Relaxed structures from a DFT study of NbH3Cp2 adsorbed on Si-terminated NbSi2(10-12) precovered with 4.9 I per nm²

They can include metastable forms and reference structures, such as a clean host or a free molecule. Learned potentials proposed many of the starting structures, and made any amorphous part.

A slab (C10H13I10Nb37Si80), relaxed in rev-vdW-DF2 with the first 60 atoms held:
150
Lattice="14.3393 0 0 -1.4309 14.2677 0 0 0 27.5" pbc="T T F"
Si 10.837 1.617 6
Si 6.56 2.243 6.037
Si -0.275 5.184 6
Si 9.787 5.81 6.037
Si 2.952 8.751 6
Si 13.014 9.377 6.037
Si 6.179 12.318 6
Si 1.902 12.944 6.037
Si 13.782 0.504 6.487
Si 2.67 4.071 6.487
Si 5.897 7.638 6.487
Si 9.124 11.205 6.487
Nb 8.364 0.541 6.881
Si 4.105 1.081 6.863
Nb 11.592 4.108 6.881
Si 7.332 4.648 6.863
Nb 0.479 7.675 6.881
Si 10.559 8.215 6.863
Nb 3.706 11.241 6.881
Si -0.553 11.782 6.863
Nb 0.284 2.986 7.313
Nb 3.511 6.553 7.313
Nb 6.738 10.12 7.313
Nb 9.965 13.687 7.313
Nb 1.702 0.082 7.744
Nb 4.929 3.648 7.744
Nb 8.156 7.215 7.744
Nb 11.384 10.782 7.744
Si 9.119 3.031 7.763
Si 12.346 6.598 7.763
Si 1.234 10.165 7.763
Si 4.461 13.732 7.763
Si 12.238 1.901 8.138
Si 1.126 5.468 8.138
Si 4.353 9.035 8.138
Si 7.58 12.602 8.138
Si 6.803 2.023 8.588
Si 2.526 2.649 8.626
Si 10.03 5.59 8.588
Si 5.753 6.216 8.626
Si 13.257 9.157 8.588
Si 8.981 9.783 8.626
Si 2.145 12.724 8.588
Si 12.208 13.35 8.626
Si 9.748 0.911 9.076
Si 12.975 4.478 9.076
Si 1.863 8.045 9.076
Si 5.09 11.611 9.076
Nb 4.331 0.947 9.47
Si 0.071 1.487 9.451
Nb 7.558 4.514 9.47
Si 3.298 5.054 9.451
Nb 10.785 8.081 9.47
Si 6.525 8.621 9.451
Nb -0.327 11.648 9.47
Si 9.753 12.188 9.451
Nb 10.589 3.393 9.901
Nb -0.523 6.959 9.901
Nb 2.704 10.526 9.901
Nb 5.931 14.093 9.901
Nb 12.007 0.514 10.289
Si 5.1 3.468 10.322
Nb 0.885 4.068 10.276
Si 8.299 6.992 10.314
Nb 4.129 7.639 10.303
Si 11.546 10.574 10.307
Nb 7.353 11.204 10.304
Si 0.429 14.14 10.312
Si 8.251 2.301 10.697
Si 11.453 5.857 10.717
Si 0.342 9.418 10.681
Si 3.584 12.98 10.715
Si 1.75 6.637 11.138
Si 2.645 2.397 11.189
Si 12.821 3.085 11.156
Si 5.975 6.017 11.225
Si 4.958 10.206 11.184
Si 12.349 13.115 11.223
Si 8.181 13.772 11.159
Si 9.172 9.572 11.284
Si 8.969 4.855 11.634
Si 5.799 1.313 11.687
Si 12.18 8.458 11.747
Si 1.109 12.055 11.707
Nb 0.248 1.404 12
Nb 6.772 8.505 12.018
Nb 9.978 12.086 12.013
Nb 3.525 4.968 12.106
Si 13.688 5.459 12.249
Si 2.57 9.014 12.16
Si 5.856 12.558 12.23
Si 10.444 1.922 12.261
Nb 3.365 0.208 12.383
Nb 6.549 3.8 12.439
Nb 9.794 7.3 12.373
Nb 13.073 10.922 12.35
Nb 8.034 0.888 12.846
Nb 0.143 8.015 12.823
Si 12.236 0.334 12.899
Si 1.106 3.773 12.887
Nb 11.217 4.512 12.918
Si 4.342 7.551 12.914
Si 7.639 10.971 12.934
Nb 3.355 11.555 12.938
Si 4.183 2.639 13.004
Si -0.429 13.461 13.05
Si 7.533 6.286 13.234
Si 10.75 9.864 13.182
Si 1.074 10.319 13.524
Si 4.273 13.885 13.466
Si 8.875 3.38 13.598
Si 12.966 2.718 13.715
Si 1.636 6.051 13.664
Si 12.182 6.924 13.651
Si 8.512 13.55 13.708
H 10.066 6.007 13.783
Si 5.182 9.786 13.765
I 5.054 4.973 14.675
H 11.098 4.794 14.896
H 7.691 6.137 14.894
C 10.676 9.055 14.967
I 3.118 1.462 15.072
I 13.091 12.161 15.105
C 11.57 7.806 15.285
I 6.92 0.458 15.547
Nb 9.327 5.314 15.466
C 9.367 8.724 15.546
H 8.494 9.376 15.478
H 11.054 9.931 15.548
I 0.754 8.805 15.643
H 12.49 8.131 15.788
I 2.935 11.877 15.758
H 9.631 2.24 16.042
H 7.116 3.265 16.127
I 1.412 5.229 16.107
I 8.965 12.825 16.142
I 13.253 1.947 16.151
C 10.743 6.939 16.219
I 5.662 9.106 16.204
C 9.432 7.604 16.343
C 9.32 3.155 16.544
C 7.992 3.682 16.615
H 11.272 6.611 17.119
H 8.649 7.418 17.08
C 10.163 3.999 17.317
H 11.236 3.872 17.441
C 8.014 4.837 17.436
H 7.159 5.465 17.677
C 9.357 5.03 17.865
H 9.706 5.834 18.506

A slab (C10H13I10Nb37Si80), relaxed in rev-vdW-DF2 with the first 60 atoms held:
150
Lattice="14.3393 0 0 -1.4309 14.2677 0 0 0 27.5" pbc="T T F"
Si 10.837 1.617 6
Si 6.56 2.243 6.037
Si -0.275 5.184 6
Si 9.787 5.81 6.037
Si 2.952 8.751 6
Si 13.014 9.377 6.037
Si 6.179 12.318 6
Si 1.902 12.944 6.037
Si 13.782 0.504 6.487
Si 2.67 4.071 6.487
Si 5.897 7.638 6.487
Si 9.124 11.205 6.487
Nb 8.364 0.541 6.881
Si 4.105 1.081 6.863
Nb 11.592 4.108 6.881
Si 7.332 4.648 6.863
Nb 0.479 7.675 6.881
Si 10.559 8.215 6.863
Nb 3.706 11.241 6.881
Si -0.553 11.782 6.863
Nb 0.284 2.986 7.313
Nb 3.511 6.553 7.313
Nb 6.738 10.12 7.313
Nb 9.965 13.687 7.313
Nb 1.702 0.082 7.744
Nb 4.929 3.648 7.744
Nb 8.156 7.215 7.744
Nb 11.384 10.782 7.744
Si 9.119 3.031 7.763
Si 12.346 6.598 7.763
Si 1.234 10.165 7.763
Si 4.461 13.732 7.763
Si 12.238 1.901 8.138
Si 1.126 5.468 8.138
Si 4.353 9.035 8.138
Si 7.58 12.602 8.138
Si 6.803 2.023 8.588
Si 2.526 2.649 8.626
Si 10.03 5.59 8.588
Si 5.753 6.216 8.626
Si 13.257 9.157 8.588
Si 8.981 9.783 8.626
Si 2.145 12.724 8.588
Si 12.208 13.35 8.626
Si 9.748 0.911 9.076
Si 12.975 4.478 9.076
Si 1.863 8.045 9.076
Si 5.09 11.611 9.076
Nb 4.331 0.947 9.47
Si 0.071 1.487 9.451
Nb 7.558 4.514 9.47
Si 3.298 5.054 9.451
Nb 10.785 8.081 9.47
Si 6.525 8.621 9.451
Nb -0.327 11.648 9.47
Si 9.753 12.188 9.451
Nb 10.589 3.393 9.901
Nb -0.523 6.959 9.901
Nb 2.704 10.526 9.901
Nb 5.931 14.093 9.901
Nb 12.013 0.488 10.297
Si 5.09 3.425 10.307
Nb 0.901 4.071 10.285
Si 8.317 7.001 10.32
Nb 4.127 7.638 10.29
Si 11.56 10.588 10.348
Nb 7.344 11.2 10.277
Si 0.422 14.128 10.31
Si 8.225 2.295 10.704
Si 11.458 5.857 10.704
Si 0.337 9.434 10.715
Si 3.563 12.994 10.699
Si 12.829 3.02 11.106
Si 1.736 6.624 11.149
Si 4.947 10.204 11.148
Si 2.714 2.437 11.205
Si 5.911 5.973 11.22
Si 9.132 9.534 11.211
Si 8.178 13.784 11.157
Si 12.388 13.131 11.324
Si 5.729 1.355 11.7
Si 8.951 4.879 11.722
Si 12.18 8.464 11.764
Si 1.057 12.028 11.764
Nb 0.322 1.385 11.994
Nb 3.524 4.934 12.02
Nb 6.721 8.524 11.992
Nb 9.931 12.086 12.015
Si 10.49 1.843 12.198
Si 13.722 5.428 12.164
Si 2.579 9.002 12.177
Si 5.799 12.564 12.205
Nb 3.354 0.224 12.351
Nb 6.552 3.777 12.409
Nb 9.797 7.326 12.428
Nb 13.01 10.91 12.534
Nb 7.974 0.826 12.835
Nb 0.123 7.931 12.842
Nb 3.338 11.526 12.844
Si 12.293 0.277 12.931
Si 1.218 3.937 12.912
Nb 11.207 4.393 12.851
Si 4.385 7.509 12.907
Si 7.569 10.984 12.885
Si 7.428 6.319 13.084
Si 10.601 9.887 13.128
Si 4.124 2.625 13.171
Si -0.402 13.525 13.326
Si 13.252 2.98 13.487
Si 8.891 3.114 13.478
Si 12.134 6.684 13.493
Si 0.995 10.259 13.513
Si 4.19 13.887 13.487
Si 2.163 6.505 13.723
Si 5.252 9.946 13.735
Si 8.272 13.338 13.718
H -0.572 13.79 15.018
I 6.331 5.096 15.076
I 9.486 8.542 15.082
H 0.55 1.546 15.302
I 12.378 11.063 15.33
H 3.469 0.151 15.362
I 6.766 0.707 15.531
H 2.673 2.724 15.523
I 10.087 4.099 15.565
I 13.427 7.433 15.562
I 2.212 11.174 15.554
H 11.007 13.838 15.699
H 12.588 2.252 15.983
I 2.606 5.935 16.205
I 5.639 9.25 16.166
I 8.368 12.499 16.155
C 3.105 0.648 16.262
C 2.667 1.999 16.334
C 12.8 0.102 16.576
C 12.906 1.513 16.715
Nb 0.787 0.58 16.765
H -0.396 13.117 16.905
C 2.986 0.061 17.555
C 2.231 2.239 17.663
H 1.851 13.321 17.828
C 11.818 13.762 17.783
C 13.469 1.783 17.989
H 1.843 3.184 18.034
H 11.811 12.698 17.998
C 2.432 1.042 18.419
H 13.678 2.769 18.395
C 13.679 0.533 18.651
H 2.22 0.911 19.477
H 14.073 0.4 19.655

A slab (C10H13I10Nb37Si80), relaxed in rev-vdW-DF2 with the first 60 atoms held:
150
Lattice="14.3393 0 0 -1.4309 14.2677 0 0 0 27.5" pbc="T T F"
Si 10.837 1.617 6
Si 6.56 2.243 6.037
Si -0.275 5.184 6
Si 9.787 5.81 6.037
Si 2.952 8.751 6
Si 13.014 9.377 6.037
Si 6.179 12.318 6
Si 1.902 12.944 6.037
Si 13.782 0.504 6.487
Si 2.67 4.071 6.487
Si 5.897 7.638 6.487
Si 9.124 11.205 6.487
Nb 8.364 0.541 6.881
Si 4.105 1.081 6.863
Nb 11.592 4.108 6.881
Si 7.332 4.648 6.863
Nb 0.479 7.675 6.881
Si 10.559 8.215 6.863
Nb 3.706 11.241 6.881
Si -0.553 11.782 6.863
Nb 0.284 2.986 7.313
Nb 3.511 6.553 7.313
Nb 6.738 10.12 7.313
Nb 9.965 13.687 7.313
Nb 1.702 0.082 7.744
Nb 4.929 3.648 7.744
Nb 8.156 7.215 7.744
Nb 11.384 10.782 7.744
Si 9.119 3.031 7.763
Si 12.346 6.598 7.763
Si 1.234 10.165 7.763
Si 4.461 13.732 7.763
Si 12.238 1.901 8.138
Si 1.126 5.468 8.138
Si 4.353 9.035 8.138
Si 7.58 12.602 8.138
Si 6.803 2.023 8.588
Si 2.526 2.649 8.626
Si 10.03 5.59 8.588
Si 5.753 6.216 8.626
Si 13.257 9.157 8.588
Si 8.981 9.783 8.626
Si 2.145 12.724 8.588
Si 12.208 13.35 8.626
Si 9.748 0.911 9.076
Si 12.975 4.478 9.076
Si 1.863 8.045 9.076
Si 5.09 11.611 9.076
Nb 4.331 0.947 9.47
Si 0.071 1.487 9.451
Nb 7.558 4.514 9.47
Si 3.298 5.054 9.451
Nb 10.785 8.081 9.47
Si 6.525 8.621 9.451
Nb -0.327 11.648 9.47
Si 9.753 12.188 9.451
Nb 10.589 3.393 9.901
Nb -0.523 6.959 9.901
Nb 2.704 10.526 9.901
Nb 5.931 14.093 9.901
Nb 12 0.493 10.275
Si 5.07 3.435 10.305
Si 8.324 7.001 10.309
Nb 4.134 7.638 10.317
Si 11.553 10.583 10.326
Nb 7.349 11.204 10.277
Si 0.413 14.16 10.33
Nb 0.907 4.077 10.356
Si 8.206 2.295 10.715
Si 11.422 5.852 10.669
Si 0.355 9.417 10.726
Si 3.581 13.002 10.694
Si 12.863 3.095 11.197
Si 1.748 6.689 11.178
Si 9.138 9.545 11.215
Si 4.965 10.209 11.15
Si 12.376 13.128 11.243
Si 8.168 13.784 11.153
Si 2.681 2.438 11.289
Si 5.993 6.015 11.251
Si 5.747 1.306 11.614
Si 12.223 8.502 11.715
Si 1.103 12.032 11.714
Si 8.937 4.881 11.761
Nb 3.612 4.992 11.974
Nb 6.763 8.519 12.012
Nb 9.919 12.091 11.996
Nb 0.23 1.366 12.05
Si 13.583 5.438 12.082
Si 10.397 1.855 12.174
Si 2.64 9.027 12.171
Si 5.804 12.604 12.243
Nb 3.4 0.196 12.368
Nb 6.532 3.736 12.389
Nb 9.852 7.354 12.358
Nb 13.052 10.927 12.423
Nb 11.225 4.447 12.829
Nb 3.374 11.574 12.84
Si 12.196 0.11 12.878
Nb 7.969 0.929 12.916
Si 4.469 7.499 12.93
Nb 0.148 7.958 12.941
Si 7.585 11.001 12.887
Si 1.318 4.71 13.009
Si 10.677 9.899 13.072
Si -0.399 13.452 13.119
Si 4.254 2.749 13.207
Si 7.538 6.304 13.187
Si 12.179 6.752 13.541
Si 1.051 10.295 13.463
Si 4.223 14.037 13.538
Si 12.406 2.284 13.705
Si 8.931 3.314 13.66
Si 5.304 10.006 13.719
Si 8.207 13.333 13.718
H 6.852 2.431 13.756
Si 2.366 6.721 13.911
I 0.904 2.681 14.646
H 7.742 1.216 14.883
H 4.242 2.633 14.874
C 7.466 5.466 14.968
I 9.825 8.576 15.113
I 12.852 12.181 15.121
C 8.291 4.177 15.295
Nb 5.907 1.767 15.363
H 5.3 5.893 15.434
C 6.134 5.195 15.51
H 7.881 6.328 15.544
I 11.837 5.167 15.64
I 2.283 11.064 15.557
I -0.429 8.293 15.743
H 9.209 4.448 15.837
H 2.18 14.056 15.95
H 4.673 12.958 15.971
I 11.836 1.504 16.103
I 5.731 9.219 16.141
I 8.314 12.467 16.143
C 7.392 3.334 16.183
C 6.117 4.055 16.286
I 2.657 5.995 16.353
C 4.366 13.889 16.446
C 4.481 0.185 16.467
H 5.309 3.902 17.002
H 7.878 2.941 17.08
C 6.635 0.44 17.251
C 4.51 1.341 17.288
H 7.698 0.277 17.418
H 3.665 1.994 17.499
C 5.84 1.495 17.767
H 6.189 2.29 18.419

A slab (C10H13I10Nb37Si80), relaxed in rev-vdW-DF2 with the first 60 atoms held:
150
Lattice="14.3393 0 0 -1.4309 14.2677 0 0 0 27.5" pbc="T T F"
Si 10.837 1.617 6
Si 6.56 2.243 6.037
Si -0.275 5.184 6
Si 9.787 5.81 6.037
Si 2.952 8.751 6
Si 13.014 9.377 6.037
Si 6.179 12.318 6
Si 1.902 12.944 6.037
Si 13.782 0.504 6.487
Si 2.67 4.071 6.487
Si 5.897 7.638 6.487
Si 9.124 11.205 6.487
Nb 8.364 0.541 6.881
Si 4.105 1.081 6.863
Nb 11.592 4.108 6.881
Si 7.332 4.648 6.863
Nb 0.479 7.675 6.881
Si 10.559 8.215 6.863
Nb 3.706 11.241 6.881
Si -0.553 11.782 6.863
Nb 0.284 2.986 7.313
Nb 3.511 6.553 7.313
Nb 6.738 10.12 7.313
Nb 9.965 13.687 7.313
Nb 1.702 0.082 7.744
Nb 4.929 3.648 7.744
Nb 8.156 7.215 7.744
Nb 11.384 10.782 7.744
Si 9.119 3.031 7.763
Si 12.346 6.598 7.763
Si 1.234 10.165 7.763
Si 4.461 13.732 7.763
Si 12.238 1.901 8.138
Si 1.126 5.468 8.138
Si 4.353 9.035 8.138
Si 7.58 12.602 8.138
Si 6.803 2.023 8.588
Si 2.526 2.649 8.626
Si 10.03 5.59 8.588
Si 5.753 6.216 8.626
Si 13.257 9.157 8.588
Si 8.981 9.783 8.626
Si 2.145 12.724 8.588
Si 12.208 13.35 8.626
Si 9.748 0.911 9.076
Si 12.975 4.478 9.076
Si 1.863 8.045 9.076
Si 5.09 11.611 9.076
Nb 4.331 0.947 9.47
Si 0.071 1.487 9.451
Nb 7.558 4.514 9.47
Si 3.298 5.054 9.451
Nb 10.785 8.081 9.47
Si 6.525 8.621 9.451
Nb -0.327 11.648 9.47
Si 9.753 12.188 9.451
Nb 10.589 3.393 9.901
Nb -0.523 6.959 9.901
Nb 2.704 10.526 9.901
Nb 5.931 14.093 9.901
Nb 12.019 0.504 10.291
Si 5.093 3.438 10.325
Nb 0.899 4.073 10.285
Si 8.319 7.002 10.309
Nb 4.121 7.635 10.288
Nb 7.363 11.203 10.284
Si 0.429 14.133 10.322
Si 11.578 10.58 10.36
Si 8.223 2.298 10.697
Si 11.46 5.851 10.7
Si 0.337 9.425 10.741
Si 3.569 12.999 10.694
Si 12.834 3.073 11.146
Si 4.963 10.195 11.137
Si 8.181 13.771 11.143
Si 2.691 2.416 11.232
Si 5.914 5.981 11.238
Si 1.71 6.642 11.164
Si 12.377 13.089 11.249
Si 9.153 9.541 11.261
Si 5.734 1.321 11.734
Si 8.967 4.865 11.727
Si 12.147 8.44 11.724
Si 1.068 12.002 11.741
Nb 0.277 1.387 11.981
Nb 3.499 4.961 12
Nb 6.745 8.522 12.002
Nb 9.962 12.096 11.995
Si 10.471 1.847 12.155
Si 13.681 5.433 12.22
Si 2.6 8.991 12.187
Si 5.831 12.55 12.172
Nb 3.353 0.207 12.424
Nb 6.582 3.774 12.438
Nb 9.844 7.276 12.378
Nb 12.99 10.857 12.653
Nb 8.001 0.811 12.825
Nb 11.243 4.389 12.837
Nb 3.362 11.523 12.817
Si 12.281 0.402 12.918
Si 1.167 3.927 12.89
Si 4.391 7.479 12.912
Nb 0.082 7.98 12.905
Si 7.651 11.063 12.901
Si 4.219 2.757 13.108
Si 7.468 6.329 13.087
Si -0.405 13.483 13.088
Si 10.585 9.916 13.182
Si 8.925 3.098 13.482
Si 1.067 10.281 13.528
Si 4.264 13.826 13.483
Si 13.284 2.95 13.729
Si 2.063 6.423 13.712
Si 12.103 6.754 13.668
Si 5.402 10.082 13.711
Si 8.632 13.685 13.727
H 12.584 9.655 14.305
H 9.611 6.969 14.47
H -0.073 8.034 14.787
C 9.984 9.168 14.816
H 8.871 9.253 14.836
C 10.4 7.69 14.866
I 3.171 1.491 15.105
I 6.498 5.074 15.126
I 12.822 12.541 15.186
I 6.93 0.445 15.546
H 12.613 6.527 15.457
I 2.389 11.282 15.535
I 10.228 3.796 15.572
Nb 12.635 8.31 15.823
I 2.687 5.617 16.09
I 5.977 9.472 16.148
C 10.541 9.66 16.129
I 13.775 2.469 16.209
I 9.048 13.267 16.239
C 10.597 7.364 16.313
H 1.394 8.343 16.346
H 10.542 10.71 16.418
H 10.476 6.372 16.737
C 0.465 8.398 16.906
C 10.493 8.587 17.022
H 0.053 10.601 17.016
H 0.033 6.239 17.322
C -0.223 9.583 17.274
C -0.246 7.283 17.439
H 10.49 8.663 18.106
C 13.012 9.208 18.081
C 12.995 7.786 18.179
H 12.319 9.901 18.548
H 12.275 7.183 18.725

A slab (C10H13I10Nb37Si80), relaxed in rev-vdW-DF2 with the first 60 atoms held:
150
Lattice="14.3393 0 0 -1.4309 14.2677 0 0 0 27.5" pbc="T T F"
Si 10.837 1.617 6
Si 6.56 2.243 6.037
Si -0.275 5.184 6
Si 9.787 5.81 6.037
Si 2.952 8.751 6
Si 13.014 9.377 6.037
Si 6.179 12.318 6
Si 1.902 12.944 6.037
Si 13.782 0.504 6.487
Si 2.67 4.071 6.487
Si 5.897 7.638 6.487
Si 9.124 11.205 6.487
Nb 8.364 0.541 6.881
Si 4.105 1.081 6.863
Nb 11.592 4.108 6.881
Si 7.332 4.648 6.863
Nb 0.479 7.675 6.881
Si 10.559 8.215 6.863
Nb 3.706 11.241 6.881
Si -0.553 11.782 6.863
Nb 0.284 2.986 7.313
Nb 3.511 6.553 7.313
Nb 6.738 10.12 7.313
Nb 9.965 13.687 7.313
Nb 1.702 0.082 7.744
Nb 4.929 3.648 7.744
Nb 8.156 7.215 7.744
Nb 11.384 10.782 7.744
Si 9.119 3.031 7.763
Si 12.346 6.598 7.763
Si 1.234 10.165 7.763
Si 4.461 13.732 7.763
Si 12.238 1.901 8.138
Si 1.126 5.468 8.138
Si 4.353 9.035 8.138
Si 7.58 12.602 8.138
Si 6.803 2.023 8.588
Si 2.526 2.649 8.626
Si 10.03 5.59 8.588
Si 5.753 6.216 8.626
Si 13.257 9.157 8.588
Si 8.981 9.783 8.626
Si 2.145 12.724 8.588
Si 12.208 13.35 8.626
Si 9.748 0.911 9.076
Si 12.975 4.478 9.076
Si 1.863 8.045 9.076
Si 5.09 11.611 9.076
Nb 4.331 0.947 9.47
Si 0.071 1.487 9.451
Nb 7.558 4.514 9.47
Si 3.298 5.054 9.451
Nb 10.785 8.081 9.47
Si 6.525 8.621 9.451
Nb -0.327 11.648 9.47
Si 9.753 12.188 9.451
Nb 10.589 3.393 9.901
Nb -0.523 6.959 9.901
Nb 2.704 10.526 9.901
Nb 5.931 14.093 9.901
Nb 12.009 0.495 10.283
Si 5.097 3.433 10.325
Nb 0.9 4.066 10.287
Si 8.323 7.005 10.322
Nb 4.132 7.64 10.284
Si 11.549 10.572 10.323
Nb 7.355 11.203 10.287
Si 0.44 14.135 10.321
Si 8.223 2.297 10.706
Si 11.455 5.859 10.711
Si 0.343 9.429 10.705
Si 3.569 12.998 10.703
Si 12.831 3.06 11.132
Si 1.72 6.616 11.117
Si 4.955 10.206 11.148
Si 8.179 13.767 11.146
Si 2.682 2.407 11.238
Si 5.913 5.974 11.237
Si 9.144 9.546 11.237
Si 12.369 13.112 11.237
Si 5.744 1.306 11.742
Si 8.954 4.88 11.742
Si 12.181 8.454 11.729
Si 1.084 12.013 11.737
Nb 0.276 1.383 11.999
Nb 3.505 4.95 11.997
Nb 6.729 8.522 11.99
Nb 9.957 12.089 11.992
Si 10.482 1.862 12.177
Si 13.722 5.434 12.201
Si 2.609 8.996 12.184
Si 5.816 12.557 12.169
Nb 3.358 0.202 12.428
Nb 6.578 3.772 12.439
Nb 9.8 7.344 12.438
Nb 13.032 10.912 12.436
Nb 8.008 0.81 12.842
Nb 3.351 11.517 12.84
Si 12.237 0.297 12.912
Si 1.158 3.885 12.919
Nb 11.21 4.398 12.872
Si 4.419 7.502 12.909
Nb 0.096 7.977 12.86
Si 7.61 11.064 12.911
Si 4.221 2.743 13.1
Si 7.437 6.326 13.11
Si 10.667 9.897 13.113
Si -0.425 13.452 13.096
Si 13.059 2.765 13.534
Si 8.904 3.108 13.513
Si 2.07 6.487 13.513
Si 12.126 6.702 13.512
Si 1.032 10.272 13.507
Si 4.259 13.817 13.51
Si 5.361 10.037 13.737
Si 8.519 13.527 13.736
I 3.155 1.454 15.129
I 6.37 5.099 15.119
I 9.566 8.669 15.101
I 12.853 12.231 15.115
I 6.933 0.457 15.562
I 10.112 4.032 15.595
I 13.327 7.701 15.56
I 2.281 11.167 15.565
H 2.939 4.686 15.734
H 0.528 3.237 15.999
I 5.753 9.361 16.17
I 8.995 12.937 16.175
H 2.458 7.221 16.557
C 3.127 5.087 16.729
C 0.252 3.353 17.046
H 13.028 4.948 16.975
C 2.859 6.412 17.163
C 13.632 4.262 17.561
H 4.023 3.33 17.809
C 3.698 4.368 17.826
H 0.556 6.289 17.8
H 1.556 1.841 18.081
C 0.801 2.621 18.144
Nb 1.447 4.911 18.411
C 3.239 6.508 18.534
C 3.779 5.25 18.936
C 13.599 4.11 18.979
H 3.153 7.392 19.157
C 0.178 3.079 19.335
H 0.85 6.119 19.553
H 12.973 4.67 19.666
H 4.186 5.015 19.913
H 1.771 4.692 20.118
H 0.36 2.705 20.337

A slab (C10H13I10Nb37Si80), relaxed in rev-vdW-DF2 with the first 60 atoms held:
150
Lattice="14.3393 0 0 -1.4309 14.2677 0 0 0 27.5" pbc="T T F"
Si 10.837 1.617 6
Si 6.56 2.243 6.037
Si -0.275 5.184 6
Si 9.787 5.81 6.037
Si 2.952 8.751 6
Si 13.014 9.377 6.037
Si 6.179 12.318 6
Si 1.902 12.944 6.037
Si 13.782 0.504 6.487
Si 2.67 4.071 6.487
Si 5.897 7.638 6.487
Si 9.124 11.205 6.487
Nb 8.364 0.541 6.881
Si 4.105 1.081 6.863
Nb 11.592 4.108 6.881
Si 7.332 4.648 6.863
Nb 0.479 7.675 6.881
Si 10.559 8.215 6.863
Nb 3.706 11.241 6.881
Si -0.553 11.782 6.863
Nb 0.284 2.986 7.313
Nb 3.511 6.553 7.313
Nb 6.738 10.12 7.313
Nb 9.965 13.687 7.313
Nb 1.702 0.082 7.744
Nb 4.929 3.648 7.744
Nb 8.156 7.215 7.744
Nb 11.384 10.782 7.744
Si 9.119 3.031 7.763
Si 12.346 6.598 7.763
Si 1.234 10.165 7.763
Si 4.461 13.732 7.763
Si 12.238 1.901 8.138
Si 1.126 5.468 8.138
Si 4.353 9.035 8.138
Si 7.58 12.602 8.138
Si 6.803 2.023 8.588
Si 2.526 2.649 8.626
Si 10.03 5.59 8.588
Si 5.753 6.216 8.626
Si 13.257 9.157 8.588
Si 8.981 9.783 8.626
Si 2.145 12.724 8.588
Si 12.208 13.35 8.626
Si 9.748 0.911 9.076
Si 12.975 4.478 9.076
Si 1.863 8.045 9.076
Si 5.09 11.611 9.076
Nb 4.331 0.947 9.47
Si 0.071 1.487 9.451
Nb 7.558 4.514 9.47
Si 3.298 5.054 9.451
Nb 10.785 8.081 9.47
Si 6.525 8.621 9.451
Nb -0.327 11.648 9.47
Si 9.753 12.188 9.451
Nb 10.589 3.393 9.901
Nb -0.523 6.959 9.901
Nb 2.704 10.526 9.901
Nb 5.931 14.093 9.901
Nb 12.013 0.503 10.283
Si 5.089 3.439 10.324
Nb 0.901 4.072 10.297
Si 8.324 7 10.321
Nb 4.125 7.63 10.292
Si 11.546 10.571 10.322
Nb 7.358 11.208 10.283
Si 0.434 14.14 10.317
Si 8.228 2.296 10.698
Si 11.455 5.863 10.705
Si 0.34 9.43 10.71
Si 3.57 12.992 10.701
Si 12.841 3.073 11.147
Si 4.948 10.178 11.119
Si 8.184 13.774 11.144
Si 2.684 2.415 11.242
Si 5.904 5.965 11.233
Si 1.715 6.631 11.158
Si 9.133 9.539 11.226
Si 12.368 13.112 11.23
Si 5.74 1.319 11.729
Si 8.975 4.868 11.737
Si 12.193 8.443 11.737
Si 1.067 12.017 11.717
Nb 0.275 1.386 11.989
Nb 3.497 4.958 12.007
Nb 6.727 8.514 12.01
Nb 9.953 12.087 11.992
Si 10.485 1.854 12.16
Si 13.706 5.432 12.18
Si 2.611 8.998 12.204
Si 5.84 12.564 12.176
Nb 3.351 0.207 12.421
Nb 6.596 3.761 12.419
Nb 9.806 7.339 12.428
Nb 13.019 10.909 12.437
Nb 8.008 0.817 12.834
Nb 11.236 4.373 12.844
Si 12.274 0.363 12.904
Si 1.145 3.931 12.938
Si 4.404 7.467 12.923
Nb 0.116 7.958 12.862
Si 7.653 11.083 12.906
Nb 3.319 11.55 12.858
Si 4.224 2.76 13.1
Si 7.462 6.305 13.077
Si 10.653 9.879 13.095
Si -0.453 13.46 13.101
Si 8.933 3.105 13.502
Si 12.122 6.68 13.497
Si 5.339 10.122 13.524
Si 1.002 10.273 13.492
Si 4.264 13.844 13.484
Si 13.203 2.84 13.723
Si 2.177 6.571 13.712
Si 8.599 13.63 13.731
I 3.147 1.433 15.092
I 6.51 4.957 15.113
I 9.561 8.635 15.127
I 12.721 12.247 15.08
H 2.486 6.481 15.414
I 2.108 11.504 15.518
I 6.926 0.489 15.556
I 10.201 3.984 15.571
I 13.352 7.611 15.56
H 3.735 9.028 15.721
H 1.598 4.065 16.005
I 13.541 2.045 16.16
H 4.124 5.801 16.164
I 8.959 12.937 16.179
H 5.828 7.512 16.464
C 3.902 8.621 16.716
H 1.457 7.265 16.938
C 1.915 4.382 16.994
H 3.999 3.561 17.137
C 4.998 7.803 17.102
Nb 2.99 6.489 17.294
C 3.188 4.127 17.586
H 0.094 5.418 17.771
C 1.124 5.112 17.924
C 3.066 8.823 17.854
H 2.166 9.43 17.881
C 4.822 7.46 18.469
C 3.192 4.729 18.872
C 3.628 8.097 18.934
C 1.918 5.344 19.079
H 5.494 6.846 19.063
H 4.015 4.709 19.581
H 3.229 8.045 19.944
H 1.602 5.875 19.972
